Relaxed structures: CuPd(110) on MgWO4(010) (wolframite structure)

The metal film is strained to fit the substrate, and the learned potential PET-MAD placed it. DFT then relaxed the substrate's upper half and the film's two nearest planes, with the rest of the film rigid.

The interface (24 Cu, 12 Mg, 48 O, 24 Pd and 12 W atoms), relaxed in r2SCAN+rVV10:
120
Lattice="-4.9106 0 0 0.1146 -14.0048 0 0 0 29.7954" pbc="T T F"
O -1.988 -12.786 5.506
O -0.251 -10.532 5.5
O -2.027 -8.118 5.506
O -0.289 -5.864 5.5
O -2.065 -3.45 5.506
O -0.328 -1.196 5.5
Mg -3.555 -13.993 6.029
Mg -3.593 -9.325 6.029
Mg -3.631 -4.656 6.029
W -1.121 -11.654 6.571
W -1.159 -6.986 6.571
W -1.197 -2.318 6.571
O -4.522 -12.694 7.076
O -2.636 -10.632 7.076
O -4.56 -8.025 7.076
O -2.674 -5.964 7.076
O -4.599 -3.357 7.076
O -2.712 -1.295 7.076
O -2.054 -12.688 8.265
O -0.205 -10.649 8.261
O -2.093 -8.019 8.265
O -0.244 -5.981 8.261
O -2.131 -3.351 8.265
O -0.282 -1.312 8.261
W -3.584 -11.673 8.715
W -3.622 -7.005 8.715
W -3.661 -2.337 8.715
Mg -1.151 -9.337 9.537
Mg -1.189 -4.668 9.537
Mg -1.228 0 9.537
O -4.32 -12.871 9.818
O -2.855 -10.47 9.818
O -4.358 -8.203 9.818
O -2.893 -5.802 9.818
O -4.396 -3.535 9.818
O -2.931 -1.134 9.818
O -1.872 -12.868 11.2
O -0.406 -10.47 11.198
O -1.907 -8.2 11.194
O -0.437 -5.804 11.193
O -1.937 -3.535 11.2
O -0.471 -1.137 11.2
Mg -3.61 -9.339 11.472
Mg -3.644 -4.666 11.472
Mg -3.684 0 11.48
W -1.145 -11.664 12.307
W -1.173 -7.001 12.299
W -1.2 -2.339 12.307
O -4.513 -12.682 12.739
O -2.69 -10.653 12.742
O -4.539 -8.016 12.733
O -2.717 -5.987 12.731
O -4.566 -3.351 12.743
O -2.743 -1.321 12.739
O -2.09 -8.036 13.944
O -0.259 -5.966 13.944
O -2.062 -12.695 13.957
O -0.239 -10.634 13.955
O -2.108 -3.367 13.958
O -0.285 -1.307 13.957
W -3.608 -11.667 14.388
W -3.63 -7.002 14.366
W -3.649 -2.334 14.388
Mg -1.232 0.001 15.111
Mg -1.181 -9.342 15.152
Mg -1.167 -4.661 15.155
O -4.417 -12.819 15.492
O -2.816 -10.523 15.517
O -4.447 -8.144 15.489
O -2.816 -5.856 15.487
O -4.446 -3.477 15.519
O -2.845 -1.181 15.493
Cu -4.458 -8.276 17.534
Cu -2.844 -5.717 17.531
Cu -3.252 -10.448 17.703
Cu -4.063 -3.539 17.688
Pd -4.369 -12.834 17.792
Pd -0.819 -10.495 17.846
Pd -2.026 -8.101 17.794
Pd -0.363 -5.887 17.807
Pd -2.953 -1.154 17.799
Cu -1.907 -12.793 17.908
Pd -1.586 -3.496 17.858
Cu -0.506 -1.191 17.904
Cu -3.663 -7.01 19.635
Pd -4.411 -9.314 19.939
Pd -2.959 -4.691 19.928
Cu -3.623 -14.001 19.963
Pd -2.822 -11.656 19.98
Cu -0.351 -11.684 20.015
Cu -1.96 -9.361 19.983
Cu -0.499 -4.631 19.996
Pd -4.532 -2.343 19.974
Cu -2.095 -2.324 20.022
Pd -1.282 -0.001 20.027
Pd -1.212 -6.998 20.107
Pd -4.452 -12.836 22.156
Cu -1.996 -12.836 22.156
Cu -3.652 -10.502 22.156
Pd -1.197 -10.502 22.156
Pd -2.853 -8.168 22.156
Cu -0.398 -8.167 22.156
Pd -4.509 -5.833 22.156
Cu -2.053 -5.833 22.156
Cu -3.709 -3.499 22.156
Pd -1.254 -3.499 22.156
Pd -2.91 -1.165 22.156
Cu -0.455 -1.165 22.156
Cu -3.623 -14.003 24.253
Pd -1.168 -14.003 24.253
Pd -2.824 -11.669 24.253
Cu -0.369 -11.669 24.253
Pd -4.48 -9.335 24.253
Cu -2.025 -9.335 24.253
Cu -3.681 -7 24.253
Pd -1.226 -7 24.253
Pd -2.881 -4.666 24.253
Cu -0.426 -4.666 24.253
Pd -4.537 -2.332 24.253
Cu -2.082 -2.332 24.253

The strained film alone (24 Cu and 24 Pd atoms), relaxed in r2SCAN+rVV10:
48
Lattice="-4.9106 0 0 0.1146 -14.0048 0 0 0 29.7954" pbc="T T F"
Cu -4.534 -8.295 17.662
Pd -2.104 -8.089 17.738
Pd -0.326 -5.907 17.744
Cu -2.807 -5.704 17.663
Pd -4.361 -12.824 17.844
Cu -1.911 -12.806 17.85
Pd -0.878 -10.493 17.829
Cu -3.322 -10.438 17.834
Cu -4.024 -3.557 17.831
Pd -1.557 -3.501 17.835
Pd -2.984 -1.17 17.848
Cu -0.524 -1.186 17.847
Cu -3.677 -7.003 19.702
Cu -3.622 -14.001 19.996
Pd -1.167 -14.003 19.996
Pd -2.78 -11.673 20
Cu -0.322 -11.681 20
Pd -4.436 -9.327 20.008
Cu -1.985 -9.348 19.954
Pd -2.93 -4.675 20.008
Cu -0.47 -4.647 19.958
Pd -4.576 -2.325 19.996
Cu -2.125 -2.322 20.005
Pd -1.222 -6.999 20.064
Pd -4.452 -12.836 22.156
Cu -1.996 -12.836 22.156
Cu -3.652 -10.502 22.156
Pd -1.197 -10.502 22.156
Pd -2.853 -8.168 22.156
Cu -0.398 -8.167 22.156
Pd -4.509 -5.833 22.156
Cu -2.053 -5.833 22.156
Cu -3.709 -3.499 22.156
Pd -1.254 -3.499 22.156
Pd -2.91 -1.165 22.156
Cu -0.455 -1.165 22.156
Cu -3.623 -14.003 24.253
Pd -1.168 -14.003 24.253
Pd -2.824 -11.669 24.253
Cu -0.369 -11.669 24.253
Pd -4.48 -9.335 24.253
Cu -2.025 -9.335 24.253
Cu -3.681 -7 24.253
Pd -1.226 -7 24.253
Pd -2.881 -4.666 24.253
Cu -0.426 -4.666 24.253
Pd -4.537 -2.332 24.253
Cu -2.082 -2.332 24.253

The substrate's slab alone (12 Mg, 48 O and 12 W atoms), relaxed in r2SCAN+rVV10:
72
Lattice="-4.9106 0 0 0.1146 -14.0048 0 0 0 29.7954" pbc="T T F"
O -1.988 -12.786 5.506
O -0.251 -10.532 5.5
O -2.027 -8.118 5.506
O -0.289 -5.864 5.5
O -2.065 -3.45 5.506
O -0.328 -1.196 5.5
Mg -3.555 -13.993 6.029
Mg -3.593 -9.325 6.029
Mg -3.631 -4.656 6.029
W -1.121 -11.654 6.571
W -1.159 -6.986 6.571
W -1.197 -2.318 6.571
O -4.522 -12.694 7.076
O -2.636 -10.632 7.076
O -4.56 -8.025 7.076
O -2.674 -5.964 7.076
O -4.599 -3.357 7.076
O -2.712 -1.295 7.076
O -2.054 -12.688 8.265
O -0.205 -10.649 8.261
O -2.093 -8.019 8.265
O -0.244 -5.981 8.261
O -2.131 -3.351 8.265
O -0.282 -1.312 8.261
W -3.584 -11.673 8.715
W -3.622 -7.005 8.715
W -3.661 -2.337 8.715
Mg -1.151 -9.337 9.537
Mg -1.189 -4.668 9.537
Mg -1.228 0 9.537
O -4.32 -12.871 9.818
O -2.855 -10.47 9.818
O -4.358 -8.203 9.818
O -2.893 -5.802 9.818
O -4.396 -3.535 9.818
O -2.931 -1.134 9.818
O -1.865 -12.871 11.195
O -0.4 -10.47 11.195
O -1.903 -8.203 11.195
O -0.438 -5.802 11.195
O -1.941 -3.535 11.195
O -0.476 -1.133 11.195
Mg -3.607 -9.337 11.476
Mg -3.645 -4.668 11.476
Mg -3.683 0 11.476
W -1.133 -11.669 12.298
W -1.171 -7.001 12.298
W -1.209 -2.333 12.298
O -4.512 -12.692 12.75
O -2.663 -10.652 12.748
O -4.55 -8.023 12.75
O -2.701 -5.984 12.748
O -4.589 -3.355 12.75
O -2.739 -1.316 12.748
O -2.079 -12.705 13.937
O -0.191 -10.645 13.936
O -2.118 -8.037 13.937
O -0.229 -5.976 13.936
O -2.156 -3.369 13.937
O -0.267 -1.308 13.936
W -3.592 -11.679 14.442
W -3.63 -7.011 14.442
W -3.668 -2.343 14.442
Mg -1.157 -9.343 14.98
Mg -1.195 -4.675 14.98
Mg -1.233 -0.006 14.98
O -4.461 -12.803 15.508
O -2.724 -10.55 15.505
O -4.499 -8.135 15.508
O -2.762 -5.882 15.505
O -4.538 -3.467 15.508
O -2.8 -1.213 15.505

The strained film alone (24 Cu and 24 Pd atoms), relaxed in r2SCAN+rVV10:
48
Lattice="-4.9106 0 0 0.1146 -14.0048 0 0 0 29.7954" pbc="T T F"
Pd -4.648 -11.754 17.396
Cu -2.192 -11.754 17.404
Cu -3.849 -9.419 17.404
Pd -1.393 -9.42 17.396
Pd -3.049 -7.086 17.396
Cu -0.594 -7.085 17.404
Pd -4.705 -4.752 17.396
Cu -2.25 -4.751 17.404
Cu -3.906 -2.417 17.404
Pd -1.45 -2.418 17.396
Pd -3.106 -0.084 17.396
Cu -0.651 -0.083 17.404
Cu -3.821 -12.922 19.558
Pd -1.366 -12.922 19.571
Pd -3.022 -10.588 19.571
Cu -0.567 -10.588 19.558
Pd -4.678 -8.254 19.571
Cu -2.223 -8.254 19.558
Cu -3.879 -5.92 19.558
Pd -1.423 -5.92 19.571
Pd -3.079 -3.586 19.571
Cu -0.624 -3.585 19.558
Pd -4.735 -1.251 19.571
Cu -2.28 -1.251 19.558
Pd -4.649 -11.755 21.741
Cu -2.194 -11.755 21.741
Cu -3.85 -9.421 21.741
Pd -1.395 -9.421 21.741
Pd -3.051 -7.087 21.741
Cu -0.595 -7.087 21.741
Pd -4.707 -4.753 21.741
Cu -2.251 -4.753 21.741
Cu -3.907 -2.418 21.741
Pd -1.452 -2.418 21.741
Pd -3.108 -0.084 21.741
Cu -0.653 -0.084 21.741
Cu -3.821 -12.922 23.838
Pd -1.366 -12.922 23.838
Pd -3.022 -10.588 23.838
Cu -0.567 -10.588 23.838
Pd -4.678 -8.254 23.838
Cu -2.223 -8.254 23.838
Cu -3.879 -5.92 23.838
Pd -1.423 -5.92 23.838
Pd -3.079 -3.586 23.838
Cu -0.624 -3.585 23.838
Pd -4.735 -1.251 23.838
Cu -2.28 -1.251 23.838
